Relaxed point defects in Ga2ZnSe4 (C2)

Each is one defect in a periodic cell, named by the atoms that it adds and removes. Nearby atoms may have rearranged, and its site needn't be the most stable one. Unless it was free, the lattice is the bulk crystal's, which may come from another functional.

Zn in place of one Ga atom (Ga35Se72Zn19, charge -1), relaxed in r2SCAN+rVV10:
126
Lattice="-11.064 -2.761 9.8675 6.1121 13.8048 -0.0166 -7.2721 11.0438 -9.8177" pbc="T T T"
Se -2.94 20.802 -9.074
Zn -4.826 13.818 -8.648
Se -6.802 15.135 -7.956
Se -6.797 9.627 -7.936
Se -4.114 12.318 -6.793
Se -4.128 17.848 -6.79
Se -4.133 23.351 -6.805
Ga -6.083 11.07 -6.159
Ga -6.058 16.549 -6.18
Ga 0.035 19.322 -6.201
Se -7.936 12.501 -5.597
Se -1.834 15.245 -5.619
Se -7.954 17.995 -5.601
Se -1.839 20.775 -5.598
Ga -3.661 8.214 -4.909
Zn -9.752 10.966 -4.894
Ga -3.639 13.733 -4.92
Ga -9.75 16.473 -4.896
Ga -3.641 19.262 -4.91
Se -5.443 9.722 -4.201
Se -11.568 12.496 -4.188
Se -5.421 15.251 -4.199
Se 0.677 18.005 -4.225
Se -5.443 20.774 -4.225
Ga -7.35 8.287 -3.579
Ga -1.218 11.024 -3.636
Ga -13.422 11.064 -3.625
Ga -7.307 13.763 -3.645
Ga -1.211 16.551 -3.634
Ga -7.311 19.311 -3.629
Se -3.139 6.812 -3.03
Se -9.25 9.553 -2.997
Se -3.139 12.332 -3.033
Se -9.232 15.079 -3.019
Se -3.134 17.856 -3.029
Se -9.244 20.607 -3.016
Se -12.693 9.621 -1.851
Se -0.466 9.6 -1.874
Se -0.467 15.131 -1.865
Se -6.576 17.886 -1.853
Se -6.562 6.838 -1.838
Se -6.578 12.361 -1.846
Se -12.682 15.123 -1.835
Zn -2.442 8.305 -1.155
Zn -8.559 11.017 -1.167
Zn -2.445 13.825 -1.166
Zn -8.558 16.578 -1.157
Zn -2.437 2.778 -1.141
Zn -8.541 5.542 -1.142
Zn -14.658 8.31 -1.14
Zn -14.665 13.826 -1.135
Se 1.783 6.999 -0.757
Se 1.766 12.521 -0.766
Se -4.329 4.228 -0.733
Se -10.441 6.988 -0.731
Se -16.553 9.754 -0.704
Se -4.328 9.756 -0.735
Se -10.431 12.505 -0.723
Se -4.333 15.278 -0.74
Se -10.441 18.037 -0.717
Ga 0.002 0.083 0.012
Ga -6.106 2.832 0.031
Ga -12.222 5.603 0.026
Ga 0.006 5.606 -0.001
Ga -6.107 8.357 0.021
Ga -12.225 11.128 0.018
Ga -0.005 11.122 -0.008
Ga -6.12 13.882 0.001
Ga -12.232 16.649 0.025
Se -1.79 1.459 0.767
Se -7.891 4.229 0.778
Se -14.001 6.998 0.784
Se -1.782 6.989 0.76
Se -7.882 9.748 0.788
Se -14.005 12.517 0.787
Se -1.786 12.515 0.754
Se -7.895 15.276 0.772
Zn -3.668 5.531 1.192
Zn -9.782 8.306 1.179
Zn 2.441 8.309 1.168
Zn -3.672 11.064 1.184
Zn -9.786 13.822 1.192
Zn 2.444 13.783 1.195
Zn -3.672 16.588 1.176
Zn -9.789 19.364 1.198
Se 0.453 9.604 1.85
Se -5.645 1.321 1.886
Se -11.758 4.091 1.898
Se -5.641 6.844 1.891
Se -11.757 9.612 1.889
Se -5.646 12.377 1.881
Se -11.759 15.135 1.895
Se -2.984 4.026 3.047
Se -2.971 9.56 3.044
Se -2.974 15.088 3.042
Se -9.09 6.802 3.053
Se -9.08 12.322 3.059
Se -9.09 17.848 3.058
Ga 1.229 11.055 3.591
Ga -4.918 2.724 3.683
Ga -11.019 5.508 3.671
Ga -4.9 8.264 3.658
Ga -11.016 11.027 3.661
Ga -4.899 13.789 3.653
Se -6.807 4.208 4.231
Se -6.793 9.714 4.245
Se -0.681 12.483 4.215
Se -6.791 15.239 4.243
Se -12.911 6.956 4.25
Ga -8.592 2.689 4.944
Ga -8.597 8.2 4.94
Ga -2.461 10.971 4.922
Ga -8.592 13.723 4.944
Se -10.393 4.203 5.65
Se -4.273 6.952 5.634
Se -10.394 9.719 5.644
Se -4.273 12.477 5.632
Ga -12.278 2.748 6.239
Ga -6.163 5.496 6.213
Ga -6.159 11.025 6.223
Se -8.105 1.287 6.821
Se -8.085 6.809 6.825
Se -8.085 12.33 6.829
Se -11.528 1.322 8.002
Se -5.416 9.606 7.994
Zn -7.406 8.315 8.701
